Relaxed structures: Mn2Cr3AlSe8

One point defect at a time was put into Mn2Cr3AlSe8: Al-on-Cr antisite; Mn-on-Cr antisite; Mn vacancy. The perfect cell has 28 atoms. Its lattice was held, and the atoms relaxed.

Mn2Cr3AlSe8 (R-3m), spin-polarized, relaxed in r2SCAN:
{"group": "R-3m", "cell": {"a": 7.558, "c": 18.407}, "sites": [["Al", "3a", 0, 0, 0], ["Cr", "9d", 0, 0.5, 0.5], ["Mn", "6c", 0, 0, 0.3757], ["Se", "6c", 0, 0, 0.2395], ["Se", "18h", 0.0288, 0.5144, 0.7535]]}

A neutral Al-on-Cr antisite in Mn2Cr3AlSe8 (R-3m), 28-atom cell, spin-polarized, relaxed in r2SCAN:
{"group": "C2/m", "cell": {"a": 13.09, "b": 7.558, "c": 13.024, "beta": 109.57}, "sites": [["Al", "2d", 0, 0.5, 0.5], ["Al", "4i", 0.2499, 0.5, 0.7501], ["Cr", "2a", 0, 0, 0], ["Cr", "4e", 0.25, 0.25, 0], ["Cr", "4f", 0.25, 0.25, 0.5], ["Mn", "4i", 0.0622, 0, 0.6873], ["Mn", "4i", 0.0624, 0.5, 0.1859], ["Se", "4i", 0.1299, 0.5, 0.3903], ["Se", "4i", 0.1303, 0, 0.8911], ["Se", "4i", 0.1409, 0.5, 0.8801], ["Se", "4i", 0.1412, 0, 0.3801], ["Se", "8j", 0.1303, 0.271, 0.6197], ["Se", "8j", 0.1305, 0.2282, 0.1197]]}

A neutral Al-on-Cr antisite in Mn2Cr3AlSe8 (R-3m), 28-atom cell, spin-polarized, relaxed in PBEsol:
{"group": "C2/m", "cell": {"a": 12.903, "b": 7.45, "c": 12.844, "beta": 109.57}, "sites": [["Al", "2d", 0, 0.5, 0.5], ["Al", "4i", 0.2497, 0, 0.2498], ["Cr", "2a", 0, 0, 0], ["Cr", "4e", 0.25, 0.25, 0], ["Cr", "4f", 0.25, 0.25, 0.5], ["Mn", "4i", 0.0622, 0, 0.6881], ["Mn", "4i", 0.0623, 0.5, 0.1856], ["Se", "4i", 0.1302, 0, 0.8909], ["Se", "4i", 0.1308, 0.5, 0.389], ["Se", "4i", 0.14, 0, 0.3811], ["Se", "4i", 0.1401, 0.5, 0.881], ["Se", "8j", 0.1294, 0.2301, 0.1185], ["Se", "8j", 0.1306, 0.2677, 0.6198]]}

A neutral Mn-on-Cr antisite in Mn2Cr3AlSe8 (R-3m), 28-atom cell, spin-polarized, relaxed in r2SCAN:
{"group": "C2/m", "cell": {"a": 13.09, "b": 7.558, "c": 13.024, "beta": 109.57}, "sites": [["Al", "4i", 0.2493, 0, 0.2495], ["Cr", "2a", 0, 0, 0], ["Cr", "4e", 0.25, 0.25, 0], ["Cr", "4f", 0.25, 0.25, 0.5], ["Mn", "2d", 0, 0.5, 0.5], ["Mn", "4i", 0.0623, 0.5, 0.1853], ["Mn", "4i", 0.0625, 0, 0.6872], ["Se", "4i", 0.1303, 0, 0.8909], ["Se", "4i", 0.1343, 0.5, 0.3885], ["Se", "4i", 0.1408, 0, 0.38], ["Se", "4i", 0.1411, 0.5, 0.8801], ["Se", "8j", 0.1303, 0.2281, 0.1194], ["Se", "8j", 0.1324, 0.2694, 0.6208]]}

A neutral Mn-on-Cr antisite in Mn2Cr3AlSe8 (R-3m), 28-atom cell, spin-polarized, relaxed in PBEsol:
{"group": "C2/m", "cell": {"a": 12.903, "b": 7.45, "c": 12.844, "beta": 109.57}, "sites": [["Al", "4i", 0.2496, 0, 0.2496], ["Cr", "2a", 0, 0, 0], ["Cr", "4e", 0.25, 0.25, 0], ["Cr", "4f", 0.25, 0.25, 0.5], ["Mn", "2d", 0, 0.5, 0.5], ["Mn", "4i", 0.0622, 0.5, 0.1853], ["Mn", "4i", 0.0623, 0, 0.6876], ["Se", "4i", 0.13, 0, 0.8904], ["Se", "4i", 0.1331, 0.5, 0.3883], ["Se", "4i", 0.1401, 0, 0.3811], ["Se", "4i", 0.1401, 0.5, 0.8812], ["Se", "8j", 0.1294, 0.23, 0.1186], ["Se", "8j", 0.1308, 0.2676, 0.6194]]}

A neutral Mn vacancy in Mn2Cr3AlSe8 (R-3m), 28-atom cell, spin-polarized, relaxed in r2SCAN:
27
Lattice="-7.5576 0 0 -3.7788 6.5451 0 3.7788 2.1817 -12.2716" pbc="T T T"
Mn -3.779 6.545 -11.496
Se -3.779 4.18 -10.676
Se -5.827 7.727 -10.676
Se -1.731 7.727 -10.676
Se 0 4.363 -10.543
Cr -5.644 3.259 -9.175
Cr -1.913 3.259 -9.175
Cr -7.558 6.573 -9.175
Se -3.779 2.182 -7.869
Se 0 2.375 -7.711
Se -5.836 5.357 -7.711
Se -1.722 5.357 -7.711
Mn -3.779 6.545 -6.938
Al -7.558 4.363 -5.972
Se -5.785 3.34 -4.526
Se -1.773 3.34 -4.526
Se -7.558 6.411 -4.526
Se -3.779 6.545 -4.431
Cr 0 2.229 -3.135
Cr -5.709 5.43 -3.135
Cr -1.848 5.43 -3.135
Se -7.558 4.363 -1.728
Se -5.825 1 -1.617
Se -1.733 1 -1.617
Se -3.779 4.544 -1.617
Mn -3.779 2.182 -0.788
Al -3.779 6.545 -0.025

A neutral Mn vacancy in Mn2Cr3AlSe8 (R-3m), 28-atom cell, spin-polarized, relaxed in PBEsol:
27
Lattice="-7.4496 0 0 -3.7248 6.4516 0 3.7248 2.1505 -12.102" pbc="T T T"
Mn -3.725 6.452 -11.344
Se -3.725 4.138 -10.517
Se -5.729 7.608 -10.517
Se -1.721 7.608 -10.517
Se 0 4.301 -10.402
Cr -5.561 3.211 -9.042
Cr -1.889 3.211 -9.042
Cr -7.45 6.482 -9.042
Se -3.725 2.151 -7.749
Se 0 2.33 -7.605
Se -5.743 5.286 -7.605
Se -1.707 5.286 -7.605
Mn -3.725 6.452 -6.85
Al -7.45 4.301 -5.845
Se -5.662 3.269 -4.443
Se -1.788 3.269 -4.443
Se -7.45 6.366 -4.443
Se -3.725 6.452 -4.387
Cr 0 2.207 -3.108
Cr -5.636 5.348 -3.108
Cr -1.814 5.348 -3.108
Se -7.45 4.301 -1.697
Se -5.727 0.995 -1.623
Se -1.723 0.995 -1.623
Se -3.725 4.462 -1.623
Mn -3.725 2.151 -0.772
Al -3.725 6.452 -0.035
